Relaxed structures from a DFT study of a free-standing (001) film of 4 cation layers cut from anatase (I41/amd) TiO2; bare

They can include metastable forms, forms that only their symmetry keeps from distorting, and reference structures, such as a clean host or a free molecule. Many lattices were held, and may come from another functional. Learned potentials proposed many of the starting structures, and made any amorphous part.

A film (8 O and 4 Ti atoms), relaxed in r2SCAN+rVV10:
12
Lattice="3.7747 0 0 0 3.7747 0 0 0 22.1" pbc="T T F"
O 3.769 2.034 6.979
Ti 3.769 3.686 7.532
O 1.882 0.14 7.892
O 3.769 3.643 9.455
Ti 1.882 3.77 9.847
O 1.881 1.846 10.266
O 1.887 3.733 11.834
Ti 1.888 1.882 12.253
O 3.774 1.755 12.645
O 1.887 2.026 14.208
Ti 3.774 1.797 14.568
O 0 0.146 15.121
